Relaxed surfaces of La3Cu3Sb3Bi (R3c)

Miller indices refer to the conventional cell with roughly a = 14.0 Å, c = 8.6 Å. A slab's termination, or an adsorbate's site, needn't be the most stable one. Unless it was free, the lattice is the bulk crystal's, which may come from another functional.

A (10-10) slab (6 Bi, 18 Cu, 18 La and 18 Sb atoms), relaxed in r2SCAN with the first 20 atoms held:
60
Lattice="8.5614 0 0 0 14.0903 0 0 0 26.9323" pbc="T T F"
La 7.837 4.382 11.888
La 3.557 9.708 11.888
Bi 1.477 7.045 12.389
Bi 5.757 7.045 12.389
Cu 2.156 4.356 12.895
Cu 6.437 9.734 12.895
Sb 7.588 1.087 13.027
Sb 3.307 13.003 13.027
Sb 4.734 3.532 13.161
Sb 0.453 10.558 13.161
Cu 5.01 0.906 13.874
Cu 0.73 13.184 13.874
La 2.13 1.766 14.401
La 6.411 12.325 14.401
Cu 6.437 5.262 14.464
Cu 2.156 8.828 14.464
La 3.557 6.148 14.945
La 7.837 7.943 14.945
Sb 0.453 4.619 15.045
Sb 4.734 9.471 15.045
Bi 3.046 0.006 8.139
La 0.595 2.793 8.057
La 4.876 11.297 8.057
Bi 7.327 14.085 8.139
Sb 0.648 5.981 8.931
Sb 4.929 8.109 8.931
Cu 3.668 2.509 9.021
Cu 7.949 11.581 9.021
Sb 6.124 3.522 9.051
Sb 1.844 10.568 9.051
Cu 6.598 6.07 9.361
Cu 2.317 8.02 9.361
Cu 7.784 1.751 10.373
La 3.657 5.375 10.376
La 7.938 8.715 10.376
Cu 3.503 12.34 10.373
La 5.001 0.835 10.87
La 0.72 13.255 10.87
Sb 1.867 2.464 11.016
Sb 6.147 11.626 11.016
La 6.443 2.653 15.925
La 2.162 11.438 15.925
Bi 4.366 0.029 16.433
Bi 0.085 14.062 16.433
Cu 0.729 2.616 16.952
Cu 5.01 11.475 16.952
Sb 6.098 6.031 17.285
Sb 1.817 8.06 17.285
Sb 3.246 3.524 17.53
Sb 7.527 10.566 17.53
Cu 3.51 6.073 17.823
Cu 7.791 8.017 17.823
La 0.474 5.17 18.255
La 4.755 8.92 18.255
Cu 5.153 2.024 18.492
Cu 0.872 12.066 18.492
La 2.179 0.733 18.856
La 6.46 13.357 18.856
Sb 7.674 2.318 19.203
Sb 3.393 11.773 19.203

A (11-20) slab (4 Bi, 12 Cu, 12 La and 12 Sb atoms), relaxed in r2SCAN:
40
Lattice="8.5614 0 0 2.8538 8.135 0 0 0 29.7303" pbc="T T F"
Bi 7.029 0.054 7.843
Cu 8.046 2.376 8.835
Sb 1.884 3.397 8.784
La 8.055 5.566 8.947
Cu 2.503 5.949 9.018
La 4.947 2.069 9.577
Sb 4.856 5.538 10.08
La 0.564 0.386 10.565
Cu 6.412 7.604 10.713
Sb 7.54 3.309 11.341
Sb 8.971 7.431 11.425
Cu 4.975 3.591 12.148
La 2.1 4.653 12.068
Sb 3.23 1.496 12.385
Cu 9.25 2.042 13.066
La 6.394 6.091 13.147
Sb 3.248 7.522 13.769
La 6.353 1.535 13.954
Cu 9.233 6.666 13.999
Bi 4.282 4.073 14.87
Bi 8.563 4.073 14.861
Cu 4.952 6.666 15.731
La 2.072 1.535 15.776
Sb 7.528 7.522 15.961
La 10.674 6.091 16.583
Cu 4.97 2.042 16.664
Sb 7.51 1.496 17.346
Cu 9.256 3.591 17.582
La 6.381 4.653 17.662
Sb 4.69 7.431 18.305
Sb 3.259 3.309 18.389
Cu 10.692 7.604 19.018
La 4.844 0.386 19.165
Sb 9.137 5.538 19.651
La 9.228 2.069 20.153
Cu 6.784 5.949 20.712
La 3.774 5.566 20.783
Cu 3.766 2.376 20.896
Sb 6.164 3.397 20.946
Bi 2.748 0.054 21.887

A (10-10) slab (6 Bi, 18 Cu, 18 La and 18 Sb atoms), relaxed in r2SCAN with the first 24 atoms held:
60
Lattice="8.5614 0 0 0 14.0903 0 0 0 27.3362" pbc="T T F"
Bi 0.05 0 11.381
Bi 4.33 0 11.381
Cu 0.73 2.689 11.888
Cu 5.01 11.401 11.888
Sb 6.161 5.958 12.02
Sb 1.88 8.133 12.02
Sb 3.307 3.513 12.154
Sb 7.588 10.577 12.154
Cu 3.583 6.139 12.867
Cu 7.864 7.951 12.867
La 0.703 5.28 13.393
La 4.984 8.811 13.393
Cu 5.01 1.783 13.457
Cu 0.73 12.307 13.457
La 2.13 0.897 13.938
La 6.411 13.193 13.938
Sb 7.588 2.426 14.037
Sb 3.307 11.665 14.037
La 4.984 4.382 14.947
La 0.703 9.708 14.947
Bi 2.904 7.045 15.449
Bi 7.184 7.045 15.449
Cu 7.864 4.356 15.955
Cu 3.583 9.734 15.955
Sb 4.775 3.723 7.911
Sb 0.494 10.368 7.911
Sb 7.869 0.923 8.132
Sb 3.588 13.168 8.132
Cu 5.249 1.143 8.186
Cu 2.295 4.315 8.167
Cu 6.576 9.776 8.167
Cu 0.969 12.947 8.186
La 2.235 1.714 9.384
Cu 6.38 5.083 9.435
Cu 2.099 9.007 9.435
La 6.515 12.376 9.384
Sb 0.4 4.69 9.857
La 3.565 6.165 9.945
La 7.846 7.925 9.945
Sb 4.68 9.4 9.857
La 6.416 2.559 10.8
La 2.135 11.531 10.8
Sb 4.712 1.042 16.051
Sb 0.431 13.048 16.051
Sb 1.835 3.523 16.359
Sb 6.116 10.567 16.359
Cu 2.098 0.913 16.946
Cu 6.379 13.177 16.946
La 7.716 1.74 17.492
La 3.435 12.35 17.492
Cu 3.568 5.169 17.552
Cu 7.848 8.921 17.552
La 0.712 6.311 17.901
La 4.993 7.779 17.901
Sb 6.168 4.671 18.168
Sb 1.887 9.419 18.168
La 3.84 2.404 18.886
La 8.12 11.687 18.886
Bi 1.525 0.225 19.546
Bi 5.806 13.865 19.546

A (21-31) slab (6 Bi, 18 Cu, 18 La and 18 Sb atoms), relaxed in r2SCAN with the first 20 atoms held:
60
Lattice="8.6211 0 0 0.0594 14.0172 0 0 0 26.9662" pbc="T T F"
Sb 1.884 1.075 11.904
Bi 6.243 5.861 11.88
La 5.032 2.59 12.021
La 0.763 4.346 12.038
La 7.967 8.74 12.517
La 3.664 12.245 12.512
Cu 7.913 1.717 12.582
Cu 3.582 5.221 12.556
Cu 2.165 9.624 13.02
Cu 6.559 11.398 13.037
Sb 1.929 6.99 13.795
Sb 6.254 13.99 13.8
Bi 4.826 9.353 13.911
Sb 0.512 11.576 13.945
Cu 3.602 0.879 14.023
Cu 7.976 6.113 14.09
Sb 3 3.472 14.577
Sb 7.311 3.482 14.561
La 0.721 0.824 15.059
La 5.081 6.076 15.086
Sb 4.847 8.213 7.743
Bi 0.574 12.844 7.656
La 7.987 9.806 8.152
La 3.729 11.233 8.187
La 6.236 5.381 8.639
Cu 2.326 8.556 8.572
Cu 6.627 12.438 8.625
La 1.96 1.666 8.707
Cu 4.918 2.569 9.114
Cu 0.715 4.502 9.134
Sb 0.382 7.021 9.434
Sb 4.693 0.023 9.46
Bi 7.578 2.429 9.568
Sb 3.292 4.55 9.685
Cu 6.474 7.985 9.965
Cu 2.219 13.078 10.009
Sb 1.607 10.489 10.515
Sb 5.921 10.536 10.557
La 3.643 7.866 11.044
La 8.029 13.103 11.089
Sb 7.676 8.023 15.915
Bi 3.422 12.906 15.912
La 2.188 9.614 16.093
La 6.527 11.315 16.108
La 5.21 1.82 16.553
La 0.902 5.109 16.556
Cu 5.003 8.719 16.612
Cu 0.672 12.202 16.578
Cu 8.085 2.537 17.519
Cu 3.858 4.435 17.549
Sb 3.381 6.967 17.932
Cu 0.911 7.975 17.945
Sb 7.77 13.998 17.94
Sb 6.454 4.577 18.003
Bi 2.14 2.352 18.111
Cu 5.374 12.916 18.102
Sb 0.124 10.433 18.634
Sb 4.446 10.479 18.645
La 6.469 7.914 18.914
La 2.186 12.915 18.941

A (01-12) slab (6 Bi, 18 Cu, 18 La and 18 Sb atoms), relaxed in r2SCAN with the first 20 atoms held:
60
Lattice="8.6211 0 0 0 14.0903 0 0 0 26.8878" pbc="T T F"
La 5.014 0.897 11.859
La 0.703 6.148 11.859
Sb 2.941 3.513 12.38
Sb 7.251 3.532 12.38
Cu 7.833 0.906 12.876
Cu 3.522 6.139 12.876
Sb 0.407 9.471 13.003
Sb 4.718 11.665 13.003
Bi 1.873 0 13.09
Bi 6.183 7.045 13.09
Cu 6.436 9.734 13.899
Cu 2.126 11.401 13.899
Cu 3.606 1.783 14.418
Cu 7.917 5.262 14.418
La 3.555 8.811 14.372
La 7.866 12.325 14.372
La 0.711 2.663 14.886
La 5.022 4.382 14.886
Sb 6.18 1.087 15.028
Sb 1.87 5.958 15.028
La 2.114 8.064 8.051
La 6.424 13.072 8.051
Sb 0.047 10.562 8.336
Sb 4.358 10.573 8.336
Bi 3.296 0.03 8.891
Bi 7.606 7.015 8.891
Sb 6.303 2.387 8.975
Sb 1.992 4.658 8.975
Cu 5.075 8.092 9.047
Cu 0.764 13.044 9.047
Cu 3.688 2.65 9.503
Cu 7.999 4.395 9.503
La 0.781 1.87 10.381
La 5.092 5.175 10.381
Cu 0.622 8.804 10.397
Cu 4.932 12.331 10.397
La 6.444 9.751 10.836
La 2.134 11.385 10.836
Sb 3.281 8.099 11.056
Sb 7.591 13.037 11.056
La 7.94 7.952 15.839
La 3.629 13.183 15.839
Sb 5.855 10.53 16.388
Sb 1.545 10.606 16.388
Cu 2.102 8.023 16.903
Cu 6.413 13.113 16.903
Sb 3.231 2.49 17.248
Sb 7.541 4.556 17.248
Bi 0.4 0.028 17.5
Bi 4.71 7.017 17.5
Cu 0.644 2.643 17.785
Cu 4.954 4.402 17.785
La 6.193 1.634 18.207
La 1.882 5.411 18.207
Cu 6.663 8.663 18.342
Cu 2.353 12.472 18.342
La 3.649 9.841 18.752
La 7.96 11.295 18.752
Sb 0.532 8.266 19.155
Sb 4.842 12.869 19.155

A (10-11) slab (4 Bi, 12 Cu, 12 La and 12 Sb atoms), relaxed in r2SCAN with the first 18 atoms held:
40
Lattice="8.6211 0 0 -2.8935 8.121 0 0 0 29.6664" pbc="T T F"
La 0.721 5.643 12.183
Cu 3.602 6.679 12.232
Sb 4.777 0.678 12.415
Cu 2.185 0.005 13.061
La 5.073 4.13 13.076
Bi 1.932 2.74 13.697
La 7.925 0.57 13.931
Cu -0.729 3.632 13.962
Sb 3 6.141 14.828
Sb -1.31 6.157 14.838
La 3.656 0.564 15.687
Cu 3.666 3.626 15.736
Sb 6.24 2.719 15.92
Cu 6.475 0.051 16.565
La 0.771 4.156 16.58
Bi 0.515 0.731 17.201
La 5.081 5.648 17.435
Cu -0.645 6.644 17.467
Sb -0.113 2.002 7.972
Sb 0.459 6.794 8.837
Cu -1.961 7.857 8.797
La 6.666 4.652 8.871
Cu 0.885 4.17 9.242
La 6.461 0.052 9.596
Bi 3.433 4.709 9.972
La 2.103 1.636 10.529
Cu 5.126 2.629 10.657
Sb 6.164 6.89 11.312
Sb -0.905 2.838 11.377
Sb 3.405 2.868 18.274
Sb 1.922 6.941 18.342
La 6.426 1.744 19.084
Cu 0.819 2.758 19.05
Sb -0.833 4.774 19.601
La 2.225 0.104 20.054
Cu 5.357 4.255 20.448
La 2.416 4.731 20.769
Cu 2.351 7.951 20.828
Bi 4.851 6.92 20.94
Sb 4.257 2.104 21.661

A (02-21) slab (6 Bi, 18 Cu, 18 La and 18 Sb atoms), relaxed in r2SCAN with the first 26 atoms held:
60
Lattice="9.9376 0 0 -0.0516 9.9375 0 0 0 30.4788" pbc="T T F"
Sb 1.661 3.211 12.287
Sb 3.19 6.646 12.273
La 2.394 9.892 12.721
Cu 7.39 4.9 12.789
Sb 5.701 0.722 13.224
Bi 9.043 9.091 13.188
Cu 3.706 2.44 13.965
La 8.607 2.438 13.987
Cu 1.195 7.378 13.995
La 6.097 7.401 13.993
Sb 5.661 4.149 14.771
Sb 9.088 5.696 14.757
La 2.401 4.916 15.206
Cu 7.32 9.887 15.273
Bi 1.616 1.624 15.673
Sb 3.151 8.176 15.708
Cu 4.88 6.19 16.449
La 4.904 1.154 16.472
Cu 9.831 3.705 16.48
La 9.828 8.607 16.478
Sb 8.159 1.652 17.242
Sb 6.578 8.154 17.255
La 7.362 4.897 17.69
Cu 2.37 9.843 17.757
Bi 4.075 4.096 18.157
Sb 0.68 5.665 18.192
Bi 4.114 4.162 8.222
Sb 0.768 5.722 8.331
Cu 2.447 0.039 8.424
La 1.215 2.66 9.027
La 3.519 7.301 9.036
Cu 6.137 2.658 9.207
Cu 8.782 7.266 9.167
Sb 4.407 0.728 9.693
Sb 0.454 9.224 9.705
Cu 2.43 4.935 10.338
La 7.356 9.922 10.477
Bi 6.544 6.638 10.593
Sb 8.215 3.199 10.708
Cu 9.922 1.278 11.482
La 4.908 3.672 11.495
La 9.864 6.138 11.491
Cu 4.847 8.658 11.508
La 1.123 2.413 18.925
La 3.599 7.367 18.918
Cu 6.159 2.446 18.988
Cu 8.613 7.307 18.982
Sb 4.203 0.735 19.789
Sb 0.555 9.065 19.795
La 7.326 9.856 19.952
Cu 2.355 4.897 20.239
Sb 7.991 3.048 20.846
Bi 6.685 6.722 20.926
Cu 9.886 1.343 21.248
Cu 4.746 8.499 21.244
La 4.873 3.902 21.421
La 9.81 5.808 21.421
Sb 1.663 3.122 22.218
Sb 3.095 6.645 22.208
La 2.337 9.856 22.258

A (12-32) slab (8 Bi, 24 Cu, 24 La and 24 Sb atoms), relaxed in r2SCAN with the first 32 atoms held:
80
Lattice="9.9376 0 0 -4.9172 15.7371 0 0 0 28.5293" pbc="T T F"
La 5.034 11.396 12.47
La 2.568 15.298 12.49
Sb 1.766 5.299 12.601
Bi 5.811 2.619 12.66
Bi -1.616 10.488 12.66
La 1.331 8.63 12.89
Cu 6.232 8.608 12.885
Sb -1.661 6.772 13.077
Sb -4.12 14.623 13.085
Sb 1.778 11.965 13.189
La 2.524 1.92 13.269
La 5.027 5.89 13.256
Cu 5.006 0.33 14.095
Cu 7.534 4.339 14.082
Sb 9.206 2.15 14.157
Cu 3.773 13.362 14.434
La -1.128 13.353 14.455
Cu 2.548 6.706 14.838
Sb 4.276 8.824 14.762
Cu 0.107 10.585 14.889
La 0.065 5.088 15.607
La -2.401 8.99 15.628
Sb 1.818 14.728 15.739
Bi 3.353 4.18 15.797
Bi 5.863 12.048 15.797
Cu 1.263 2.3 16.022
La 6.299 2.323 16.028
Sb 3.308 0.464 16.215
Sb 0.849 8.315 16.223
Sb 6.747 5.657 16.326
La 2.575 11.349 16.407
La 5.078 15.319 16.394
Cu 5.059 12.754 8.317
Sb -0.728 5.725 8.542
La 3.919 10.054 8.451
Cu 7.599 3.66 8.778
Cu 4.938 7.329 8.927
Bi 8.265 1.025 9.237
Sb -2.997 11.541 9.346
La 2.362 5.823 9.369
Bi 0.919 8.915 9.395
La 4.991 1.913 9.604
Sb 5.649 5.034 9.802
Sb 3.113 13 9.814
La -3.774 15.02 9.846
Cu 1.416 14.932 9.882
Sb 1.797 2.502 10.021
La -2.394 8.152 10.025
La 0.054 12.006 10.278
Cu 0.036 6.654 10.964
Cu 2.558 10.587 10.976
Sb 4.25 8.467 11.172
La -1.145 3.925 11.295
Cu 3.681 3.925 11.327
Sb -0.718 15.02 11.441
Cu 0.005 1.203 11.696
Cu -2.472 12.991 11.662
Cu 5.065 9.75 17.311
Cu -2.351 13.808 17.258
Sb -0.695 11.663 17.378
Cu -1.192 7.039 17.557
La 3.87 7.046 17.594
Sb -0.707 2.542 17.836
Cu 5.015 4.246 18.01
Cu 7.648 0.506 18.156
La 0.258 14.637 18.494
La 2.39 2.852 18.803
Sb 6.867 8.452 18.892
Cu 1.566 11.815 18.946
La 6.123 11.872 19.166
Bi 3.371 13.78 19.181
Bi 0.789 5.834 19.267
La 0.138 9.057 19.257
Sb 5.89 2.088 19.396
La 7.451 5.01 19.47
Sb 3.36 9.951 19.462
Sb -2.98 14.972 19.607
Cu 2.809 7.472 20.134
Cu 3.862 0.756 20.226
Sb 4.195 5.229 20.324

A (13-41) slab (8 Bi, 24 Cu, 24 La and 24 Sb atoms), relaxed in r2SCAN with the first 32 atoms held:
80
Lattice="9.9376 0 0 4.8657 15.6879 0 0 0 27.9636" pbc="T T F"
La 7.414 5.867 11.844
La 4.955 1.93 11.874
Sb 4.12 11.958 11.957
Sb 10.669 6.754 12.078
Sb 8.12 14.611 12.074
Cu 8.674 8.619 12.236
La 3.638 8.624 12.259
Sb 8.211 2.647 12.447
Bi 4.126 5.255 12.541
Sb 10.63 10.495 12.46
La 7.369 11.36 12.629
La 4.859 15.263 12.667
Cu 9.848 12.962 13.405
Cu 2.473 1.154 13.489
Sb 11.547 15.081 13.548
Cu 6.216 3.886 13.849
La 11.117 3.907 13.84
Bi 6.585 8.386 14.115
Cu 4.862 10.615 14.221
Cu 2.403 6.67 14.266
La 9.873 8.192 15.022
La 12.331 12.129 14.992
Sb 4.171 2.532 15.105
Sb 8.172 5.185 15.221
Sb 5.649 13.016 15.225
La 8.555 14.886 15.406
Cu 13.592 14.881 15.384
Sb 0.744 1.069 15.607
Sb 3.19 8.909 15.595
Bi 9.043 11.517 15.688
La 7.421 1.934 15.777
La 4.911 5.837 15.814
Bi 11.452 11.497 7.847
Cu 10.032 13.792 8.128
Cu 7.387 10.07 8.599
Sb 5.752 0.528 8.817
La 4.71 11.376 8.795
Sb 9.237 5.598 8.869
Sb 3.256 8.428 8.974
La 7.395 15.451 9
La 8.335 2.571 9.12
Sb 8.09 12.349 9.064
Sb 5.674 4.486 9.194
Cu 4.089 2.5 9.254
Bi 14.076 14.775 9.295
La 9.97 8.853 9.472
La 2.476 5.325 9.617
Cu 4.992 6.807 10.13
Cu 12.283 10.577 10.349
Sb 6.632 8.744 10.513
La 11.117 13.338 10.682
Cu 6.11 13.353 10.701
Bi 1.654 2.277 10.852
Cu 7.445 0.402 11.041
Cu 9.859 4.363 11.12
Cu 9.838 3.489 16.626
Cu 7.38 7.437 16.696
Sb 11.552 5.563 16.852
La 6.138 10.178 17.016
Cu 11.097 10.152 16.974
Bi 11.514 14.657 17.174
Cu 4.951 1.171 17.338
Cu 7.321 12.957 17.412
La 2.495 2.616 17.89
La 4.792 14.275 18.229
Sb 9.167 8.741 18.281
Cu 3.865 5.442 18.392
Sb 5.602 3.52 18.528
La 8.401 5.431 18.543
La 12.384 8.16 18.64
Sb 12.981 11.304 18.556
Sb 8.285 15.159 18.844
Sb 5.669 7.311 18.903
La 9.701 12.068 18.967
Bi 9.268 2.218 19.233
Cu 5.018 9.848 19.519
Cu 1.391 0.696 19.75
Cu 12.206 13.576 19.685
Sb 6.581 11.967 19.79
La 6.353 0.748 19.902

A (13-41) slab (8 Bi, 24 Cu, 24 La and 24 Sb atoms), relaxed in r2SCAN with the first 32 atoms held:
80
Lattice="9.9376 0 0 4.8657 15.6879 0 0 0 27.9636" pbc="T T F"
La 7.414 5.867 11.844
La 4.955 1.93 11.874
Sb 4.12 11.958 11.957
Sb 10.669 6.754 12.078
Sb 8.12 14.611 12.074
Cu 8.674 8.619 12.236
La 3.638 8.624 12.259
Sb 8.211 2.647 12.447
Bi 4.126 5.255 12.541
Sb 10.63 10.495 12.46
La 7.369 11.36 12.629
La 4.859 15.263 12.667
Cu 9.848 12.962 13.405
Cu 2.473 1.154 13.489
Sb 11.547 15.081 13.548
Cu 6.216 3.886 13.849
La 11.117 3.907 13.84
Bi 6.585 8.386 14.115
Cu 4.862 10.615 14.221
Cu 2.403 6.67 14.266
La 9.873 8.192 15.022
La 12.331 12.129 14.992
Sb 4.171 2.532 15.105
Sb 8.172 5.185 15.221
Sb 5.649 13.016 15.225
La 8.555 14.886 15.406
Cu 13.592 14.881 15.384
Sb 0.744 1.069 15.607
Sb 3.19 8.909 15.595
Bi 9.043 11.517 15.688
La 7.421 1.934 15.777
La 4.911 5.837 15.814
Bi 12.279 12.475 7.877
Cu 10.063 13.9 8.148
Cu 7.639 10.007 8.562
Sb 5.706 0.638 8.816
Sb 9.283 5.636 8.862
Sb 3.216 8.444 8.927
La 5.008 11.114 8.923
Sb 8.214 12.329 9.042
La 7.464 15.414 8.964
La 8.272 2.684 9.067
Sb 5.609 4.433 9.167
Bi 14.069 14.78 9.217
Cu 3.936 2.508 9.322
La 10.029 8.745 9.542
La 2.484 5.309 9.655
Cu 5.008 6.828 10.052
Cu 12.36 10.66 10.269
Sb 6.712 8.715 10.478
Cu 6.114 13.361 10.661
Bi 1.586 2.209 10.827
La 11.065 13.385 10.789
Cu 7.443 0.416 11.012
Cu 9.866 4.356 11.116
Cu 9.838 3.491 16.627
Cu 7.386 7.436 16.702
Sb 11.555 5.572 16.831
La 6.148 10.186 17.026
Cu 11.102 10.156 16.969
Bi 11.507 14.654 17.173
Cu 4.951 1.174 17.327
Cu 7.313 12.972 17.42
La 2.498 2.622 17.889
Sb 9.172 8.754 18.274
La 4.727 14.238 18.271
Cu 3.873 5.442 18.383
Sb 5.605 3.514 18.527
La 8.393 5.429 18.545
La 12.386 8.17 18.645
Sb 12.987 11.301 18.553
Sb 8.275 15.165 18.819
Sb 5.671 7.315 18.9
La 9.765 12.128 18.965
Bi 9.262 2.226 19.215
Cu 5.031 9.856 19.516
Cu 1.377 0.692 19.722
Sb 6.605 11.969 19.789
La 6.372 0.685 19.898
Cu 12.259 13.548 19.964

A (32-51) slab (8 Bi, 24 Cu, 24 La and 24 Sb atoms), relaxed in r2SCAN with the first 29 atoms held:
80
Lattice="8.6211 0 0 -2.7746 21.3904 0 0 0 27.6995" pbc="T T F"
Bi 4.826 10.215 11.811
La 0.781 15.821 11.897
Cu 7.913 2.465 11.956
Sb 1.929 7.874 12.146
La 0.83 20.417 12.55
Cu -0.645 7.068 12.602
Bi 3.409 14.029 13.142
La 5.133 16.977 13.22
Cu 3.725 19.685 13.226
Sb 6.194 0.984 13.484
Cu 3.602 1.916 13.53
Cu -0.67 17.94 13.547
Sb 3 4.568 13.582
Sb 7.311 4.574 13.564
La 5.081 7.221 13.587
La 6.55 12.572 13.584
La 2.198 10.844 13.901
Cu 0.747 13.529 13.927
Sb -0.95 9.335 14.073
Sb -2.322 20.032 14.084
Bi 1.992 17.843 14.472
La 0.721 2.059 14.558
Cu 5.079 10.093 14.617
Sb -0.905 15.502 14.807
La 0.771 6.654 15.21
Cu 5.142 14.696 15.263
Bi 3.349 0.267 15.802
La 5.073 3.215 15.88
Cu 3.666 5.922 15.887
Bi -2.255 20.111 7.789
La 0.846 18.853 8.61
Sb 2.028 15.619 8.657
La 5.129 17.216 8.764
Cu 3.832 20.01 8.808
Sb 4.818 0.369 9.424
Cu -0.487 16.094 9.383
Cu -0.538 21.385 9.528
La 3.414 12.94 10.057
Bi 6.301 6.333 10.339
Sb 6.192 14.682 10.496
Cu 6.522 12.156 10.739
La -0.821 9.278 10.812
Cu 3.646 15.737 10.881
Sb -1.239 18.294 10.983
Sb 3.086 18.376 10.969
La 5.338 20.934 11.028
La 0.818 4.904 11.149
Cu 2.148 10.25 11.121
La 5.09 3.241 11.218
Sb 0.482 12.302 11.217
Sb 1.849 1.835 11.309
Cu 3.709 6.029 11.348
Cu 0.847 9.642 16.076
Sb 0.112 12.202 16.203
Sb 4.499 12.18 16.201
La 3.63 20.28 16.221
Sb 3.318 8.582 16.261
La 2.211 14.82 16.322
Cu 7.962 4.18 16.44
La -0.646 18.511 16.54
Cu -2.134 21.141 16.535
Sb 6.274 6.234 16.662
Sb 4.799 16.946 16.735
Bi 1.994 4.187 17.203
La 6.489 9.599 17.153
Cu 2.158 17.736 17.256
Sb 7.727 1.722 17.526
La 6.705 14.329 17.765
La 2.304 11.081 18.375
La 2.156 1.041 18.677
Cu -1.977 17.292 18.714
Cu 5.246 12.095 18.807
Cu 0.872 13.668 18.903
Sb 0.517 16.267 18.911
Sb 1.602 19.846 18.946
Cu 3.825 21.116 18.928
Sb -2.552 19.866 18.993
Sb 3.468 13.909 19.473
Bi -0.848 11.551 19.605
La 3.583 17.468 19.698

A (41-50) slab (8 Bi, 24 Cu, 24 La and 24 Sb atoms), relaxed in r2SCAN with the first 36 atoms held:
80
Lattice="8.5614 0 0 2.8538 21.5233 0 0 0 26.2638" pbc="T T F"
La 9.264 11.745 11.145
Cu 5.01 3.68 11.179
Sb 4.734 17.331 11.231
Sb 7.588 4.421 11.627
Sb 9.015 15.195 11.642
La 2.13 2.902 11.818
Cu 0.73 0.179 11.852
Bi 2.904 9.224 12.14
Bi 7.184 9.224 12.14
Cu 3.583 11.96 12.129
Cu 10.718 17.313 12.096
La 6.411 1.139 12.158
La 4.984 6.515 12.151
Sb 6.161 12.82 12.235
Cu 6.437 15.534 12.439
La 7.837 18.256 12.451
Sb 6.161 21.181 12.544
Cu 7.864 6.68 13.146
La 3.557 14.789 13.118
Sb 1.88 5.921 13.563
Cu 7.864 11.367 13.841
La 3.557 19.431 13.808
Sb 4.734 3.495 13.893
Sb 0.453 1.359 14.304
Sb 1.88 12.108 14.29
Cu 3.583 7.866 14.515
La 4.984 10.589 14.481
Cu 2.156 3.476 14.759
La 9.264 8.826 14.821
La 7.837 14.201 14.814
Bi 5.757 16.911 14.803
Bi 10.038 16.911 14.803
Cu 6.437 19.647 14.792
Sb 9.015 20.507 14.898
Cu 6.437 1.697 15.102
La 7.837 4.42 15.114
Sb 7.623 12.169 8.053
Cu 5.146 12.816 8.213
La 6.295 4.301 8.647
Sb 7.728 18.244 8.703
Sb 2.142 9.591 8.822
Cu 5.33 17.618 8.831
Sb 6.409 7.569 8.887
Cu 8.091 9.677 8.872
Cu 9.266 13.834 9.207
La 10.628 16.799 9.246
Bi 0.216 1.502 9.265
Bi 4.657 1.495 9.287
Cu 3.801 7.606 9.318
Sb 3.274 5.087 9.516
Cu 0.807 4.107 9.639
La 6.439 14.963 9.566
La 5.143 20.473 9.598
Sb 3.27 13.593 9.776
La 5.131 10.444 9.862
Cu 8.237 20.471 9.997
La 9.346 7.16 10.5
Sb 10.56 19.717 10.841
Sb 6.107 7.294 15.152
La 3.498 0.955 15.708
Cu 2.152 14.431 15.796
La 3.419 5.549 16.567
Sb 4.659 13.669 16.579
Cu 10.661 19.14 16.639
Sb 7.545 11.126 16.717
La 7.929 18.166 17.035
Sb 4.82 19.737 17.013
Sb 3.298 9.106 17.198
Cu 6.601 15.257 17.191
La 8.129 0.47 17.295
Cu 4.947 11.191 17.296
Cu 6.655 5.555 17.408
La 3.5 16.726 17.36
Bi 1.642 3.056 17.496
Bi 5.898 2.955 17.625
Cu 9.275 9.245 17.619
La 1.925 12.163 17.567
Sb 9.012 6.685 17.838
Sb 9.09 15.119 17.94
La 6.379 8.445 18.027

A (41-50) slab (8 Bi, 24 Cu, 24 La and 24 Sb atoms), relaxed in r2SCAN with the first 36 atoms held:
80
Lattice="8.5614 0 0 2.8538 21.5233 0 0 0 26.2638" pbc="T T F"
La 9.264 11.745 11.145
Cu 5.01 3.68 11.179
Sb 4.734 17.331 11.231
Sb 7.588 4.421 11.627
Sb 9.015 15.195 11.642
La 2.13 2.902 11.818
Cu 0.73 0.179 11.852
Bi 2.904 9.224 12.14
Bi 7.184 9.224 12.14
Cu 3.583 11.96 12.129
Cu 10.718 17.313 12.096
La 6.411 1.139 12.158
La 4.984 6.515 12.151
Sb 6.161 12.82 12.235
Cu 6.437 15.534 12.439
La 7.837 18.256 12.451
Sb 6.161 21.181 12.544
Cu 7.864 6.68 13.146
La 3.557 14.789 13.118
Sb 1.88 5.921 13.563
Cu 7.864 11.367 13.841
La 3.557 19.431 13.808
Sb 4.734 3.495 13.893
Sb 0.453 1.359 14.304
Sb 1.88 12.108 14.29
Cu 3.583 7.866 14.515
La 4.984 10.589 14.481
Cu 2.156 3.476 14.759
La 9.264 8.826 14.821
La 7.837 14.201 14.814
Bi 5.757 16.911 14.803
Bi 10.038 16.911 14.803
Cu 6.437 19.647 14.792
Sb 9.015 20.507 14.898
Cu 6.437 1.697 15.102
La 7.837 4.42 15.114
Sb 7.623 12.182 8.066
Cu 5.147 12.828 8.22
La 6.275 4.348 8.643
Sb 2.141 9.587 8.821
Cu 5.243 17.571 8.755
Sb 7.694 18.234 8.795
Sb 6.408 7.584 8.879
Cu 8.094 9.691 8.87
Cu 9.262 13.854 9.223
La 10.635 16.802 9.23
Bi 0.251 1.488 9.254
Bi 4.728 1.49 9.267
Cu 3.801 7.603 9.323
Sb 3.261 5.086 9.519
Cu 0.794 4.095 9.636
La 6.436 14.994 9.555
La 5.094 20.372 9.612
Sb 3.269 13.584 9.788
La 5.129 10.457 9.862
Cu 8.157 20.479 10.106
La 9.343 7.163 10.5
Sb 10.53 19.719 10.857
Sb 6.107 7.293 15.149
La 3.501 0.952 15.712
Cu 2.152 14.428 15.799
La 3.419 5.55 16.565
Sb 4.664 13.66 16.578
Cu 10.673 19.141 16.606
Sb 7.544 11.122 16.719
La 7.929 18.155 17.038
Sb 4.807 19.738 17.018
Sb 3.298 9.1 17.197
Cu 6.585 15.29 17.172
La 8.125 0.484 17.299
Cu 4.947 11.183 17.297
Cu 6.65 5.55 17.409
La 3.512 16.711 17.352
Bi 1.639 3.05 17.487
Bi 5.88 2.951 17.617
Cu 9.275 9.239 17.617
La 1.924 12.162 17.566
Sb 9.012 6.677 17.839
Sb 9.081 15.116 17.941
La 6.38 8.44 18.026
